Relaxed structures: I4/mmm MoSi2(001) on Fm-3m Li2O(111)

7 cells of MoSi2(001) on 8 of Li2O(111), with [100] along [10-1]; the film is strained by +0.9% and −0.1% in the plane and +0.1% along its normal. The learned potential PET-MAD placed the film on the substrate, for up to three pairs of terminations. DFT then relaxed up to 6 Å on each side of the interface, with the rest of the substrate held and the rest of the film rigid, and the same atoms of each slab alone.

The interface (112 Li, 21 Mo, 56 O and 42 Si atoms), relaxed in r2SCAN+rVV10:
231
Lattice="3.2277 0 0 0 22.3624 0 0 0 43.2" pbc="T T F"
Li 0.002 1.861 6.868
Li 1.616 4.657 6.868
Li 0.002 7.452 6.868
Li 1.616 10.247 6.868
Li 0.002 13.042 6.868
Li 1.616 15.838 6.868
Li 0.002 18.633 6.868
Li 1.616 21.428 6.868
O 0.003 -0.001 7.495
O 1.616 2.794 7.495
O 0.003 5.589 7.495
O 1.616 8.385 7.495
O 0.003 11.18 7.495
O 1.616 13.975 7.495
O 0.003 16.771 7.495
O 1.616 19.566 7.495
Li 1.618 0.932 8.154
Li 0.004 3.727 8.154
Li 1.618 6.522 8.154
Li 0.004 9.318 8.154
Li 1.618 12.113 8.154
Li 0.004 14.908 8.154
Li 1.618 17.704 8.154
Li 0.004 20.499 8.154
Li 1.614 2.793 9.466
Li 0 5.588 9.466
Li 1.614 8.383 9.466
Li 0 11.179 9.466
Li 1.614 13.974 9.466
Li 0 16.769 9.466
Li 1.614 19.565 9.466
Li 0 22.36 9.466
O 1.619 0.931 10.123
O 0.005 3.727 10.123
O 1.619 6.522 10.123
O 0.005 9.317 10.123
O 1.619 12.112 10.123
O 0.005 14.908 10.123
O 1.619 17.703 10.123
O 0.005 20.498 10.123
Li 0.001 1.862 10.77
Li 1.615 4.657 10.77
Li 0.001 7.452 10.77
Li 1.615 10.248 10.77
Li 0.001 13.043 10.77
Li 1.615 15.838 10.77
Li 0.001 18.634 10.77
Li 1.615 21.429 10.77
Li 1.614 0.932 12.075
Li 0 3.727 12.075
Li 1.614 6.522 12.075
Li 0 9.318 12.075
Li 1.614 12.113 12.075
Li 0 14.908 12.075
Li 1.614 17.704 12.075
Li 0 20.499 12.075
O 0 1.863 12.734
O 1.614 4.659 12.734
O 0 7.454 12.734
O 1.614 10.249 12.734
O 0 13.045 12.734
O 1.614 15.84 12.734
O 0 18.635 12.734
O 1.614 21.431 12.734
Li 0 0 13.393
Li 1.614 2.795 13.393
Li 0 5.591 13.393
Li 1.614 8.386 13.393
Li 0 11.181 13.393
Li 1.614 13.976 13.393
Li 0 16.772 13.393
Li 1.614 19.567 13.393
Li 0 1.863 14.711
Li 1.614 4.659 14.711
Li 0 7.454 14.711
Li 1.614 10.249 14.711
Li 0 13.045 14.711
Li 1.614 15.84 14.711
Li 0 18.635 14.711
Li 1.614 21.431 14.711
O 0 0 15.369
O 1.614 2.795 15.369
O 0 5.591 15.369
O 1.614 8.386 15.369
O 0 11.181 15.369
O 1.614 13.976 15.369
O 0 16.772 15.369
O 1.614 19.567 15.369
Li 1.614 0.932 16.028
Li 0 3.727 16.028
Li 1.614 6.522 16.028
Li 0 9.318 16.028
Li 1.614 12.113 16.028
Li 0 14.908 16.028
Li 1.614 17.704 16.028
Li 0 20.499 16.028
Li 0 0 17.346
Li 1.614 2.795 17.346
Li 0 5.591 17.346
Li 1.614 8.386 17.346
Li 0 11.181 17.346
Li 1.614 13.976 17.346
Li 0 16.772 17.346
Li 1.614 19.567 17.346
O 1.614 0.932 18.005
O 0 3.727 18.005
O 1.614 6.522 18.005
O 0 9.318 18.005
O 1.614 12.113 18.005
O 0 14.908 18.005
O 1.614 17.704 18.005
O 0 20.499 18.005
Li 0 1.863 18.664
Li 1.614 4.659 18.664
Li 0 7.454 18.664
Li 1.614 10.249 18.664
Li 0 13.045 18.664
Li 1.614 15.84 18.664
Li 0 18.635 18.664
Li 1.614 21.431 18.664
Li 1.612 0.965 19.965
Li 3.227 3.742 19.966
Li 1.613 6.523 19.965
Li 3.227 9.313 19.961
Li 1.613 12.1 19.964
Li 3.227 14.943 20.022
Li 1.612 17.645 19.978
Li 3.226 20.517 19.978
O 3.226 1.844 20.625
O 1.613 4.64 20.605
O 3.227 7.446 20.602
O 1.613 10.24 20.596
O 3.227 13.049 20.611
O 1.612 15.878 20.67
O 3.226 18.686 20.658
O 1.611 21.413 20.677
Li 1.612 19.514 21.154
Li 3.224 0.028 21.259
Li 1.612 2.82 21.282
Li 3.227 5.599 21.272
Li 1.613 8.38 21.259
Li 3.227 11.159 21.268
Li 1.612 13.928 21.277
Li 3.225 16.885 21.438
Li 3.225 1.917 22.616
Li 1.612 4.673 22.591
Li 3.227 7.469 22.584
Li 1.612 10.214 22.575
Li 3.226 12.995 22.598
Li 1.61 15.725 22.605
Li 1.608 21.673 22.591
O 1.611 2.804 23.242
O 3.226 5.593 23.196
O 1.613 8.377 23.21
O 3.226 11.145 23.197
O 1.611 13.92 23.238
O 3.222 22.349 23.247
O 3.22 16.71 23.381
Li 3.217 18.571 23.593
Li 1.614 6.544 23.849
Li 3.225 9.314 23.927
Li 1.612 12.021 23.881
Li 3.225 3.817 23.983
Li 3.223 14.738 24.044
Li 1.611 1.094 24.068
Li 1.605 17.11 24.302
O 1.599 19.211 24.586
Li 3.216 21.103 24.628
Si 1.595 19.237 26.272
Si 1.591 3.113 26.5
Si 1.59 6.325 26.514
Si 1.591 9.514 26.483
Si 1.591 12.775 26.508
Si 1.591 15.88 26.519
Si 1.593 22.248 26.481
Mo 3.205 17.55 27.642
Mo 3.205 1.525 27.69
Mo 3.204 4.722 27.688
Mo 3.205 7.929 27.691
Mo 3.204 11.13 27.675
Mo 3.206 14.328 27.721
Mo 3.207 20.675 27.677
Si 1.592 19.106 28.937
Si 1.591 3.113 28.969
Si 1.591 6.324 28.973
Si 1.591 9.533 28.962
Si 1.591 12.72 28.976
Si 1.592 15.954 28.959
Si 1.592 22.289 28.953
Si 3.205 17.531 30.248
Si 3.205 1.535 30.255
Si 3.205 4.726 30.256
Si 3.205 7.931 30.257
Si 3.205 11.124 30.255
Si 3.205 14.328 30.264
Si 3.205 20.701 30.26
Mo 1.591 3.139 31.564
Mo 1.591 6.334 31.564
Mo 1.591 9.528 31.564
Mo 1.591 12.723 31.564
Mo 1.591 15.918 31.564
Mo 1.591 19.112 31.564
Mo 1.591 22.307 31.564
Si 3.205 1.542 32.832
Si 3.205 4.737 32.832
Si 3.205 7.931 32.832
Si 3.205 11.126 32.832
Si 3.205 14.32 32.832
Si 3.205 17.515 32.832
Si 3.205 20.71 32.832
Si 1.591 3.138 34.134
Si 1.591 6.332 34.134
Si 1.591 9.527 34.134
Si 1.591 12.722 34.134
Si 1.591 15.916 34.134
Si 1.591 19.111 34.134
Si 1.591 22.306 34.134
Mo 3.204 1.54 35.391
Mo 3.204 4.735 35.391
Mo 3.204 7.929 35.391
Mo 3.204 11.124 35.391
Mo 3.204 14.319 35.391
Mo 3.204 17.513 35.391
Mo 3.204 20.708 35.391
Si 1.593 3.136 36.624
Si 1.593 6.331 36.624
Si 1.593 9.525 36.624
Si 1.593 12.72 36.624
Si 1.593 15.915 36.624
Si 1.593 19.109 36.624
Si 1.593 22.304 36.624

The strained slab of I4/mmm MoSi2(001) alone (21 Mo and 42 Si atoms), relaxed in r2SCAN+rVV10:
63
Lattice="3.2277 0 0 0 22.3624 0 0 0 24" pbc="T T F"
Si 1.571 3.158 6.932
Si 1.571 6.353 6.932
Si 1.571 9.547 6.932
Si 1.571 12.742 6.932
Si 1.571 15.937 6.932
Si 1.571 19.131 6.932
Si 1.571 22.326 6.932
Mo 3.185 1.561 8.121
Mo 3.185 4.756 8.121
Mo 3.185 7.95 8.121
Mo 3.185 11.145 8.121
Mo 3.185 14.339 8.121
Mo 3.185 17.534 8.121
Mo 3.185 20.729 8.121
Si 1.571 3.158 9.407
Si 1.571 6.353 9.407
Si 1.571 9.547 9.407
Si 1.571 12.742 9.407
Si 1.571 15.937 9.407
Si 1.571 19.131 9.407
Si 1.571 22.326 9.407
Si 3.185 1.561 10.697
Si 3.185 4.756 10.697
Si 3.185 7.95 10.697
Si 3.185 11.145 10.697
Si 3.185 14.339 10.697
Si 3.185 17.534 10.697
Si 3.185 20.729 10.697
Mo 1.571 3.158 12.004
Mo 1.571 6.353 12.004
Mo 1.571 9.547 12.004
Mo 1.571 12.742 12.004
Mo 1.571 15.937 12.004
Mo 1.571 19.131 12.004
Mo 1.571 22.326 12.004
Si 3.185 1.561 13.272
Si 3.185 4.755 13.272
Si 3.185 7.95 13.272
Si 3.185 11.145 13.272
Si 3.185 14.339 13.272
Si 3.185 17.534 13.272
Si 3.185 20.729 13.272
Si 1.571 3.157 14.574
Si 1.571 6.351 14.574
Si 1.571 9.546 14.574
Si 1.571 12.741 14.574
Si 1.571 15.935 14.574
Si 1.571 19.13 14.574
Si 1.571 22.325 14.574
Mo 3.184 1.559 15.831
Mo 3.184 4.754 15.831
Mo 3.184 7.948 15.831
Mo 3.184 11.143 15.831
Mo 3.184 14.338 15.831
Mo 3.184 17.532 15.831
Mo 3.184 20.727 15.831
Si 1.573 3.155 17.064
Si 1.573 6.35 17.064
Si 1.573 9.544 17.064
Si 1.573 12.739 17.064
Si 1.573 15.934 17.064
Si 1.573 19.128 17.064
Si 1.573 22.323 17.064
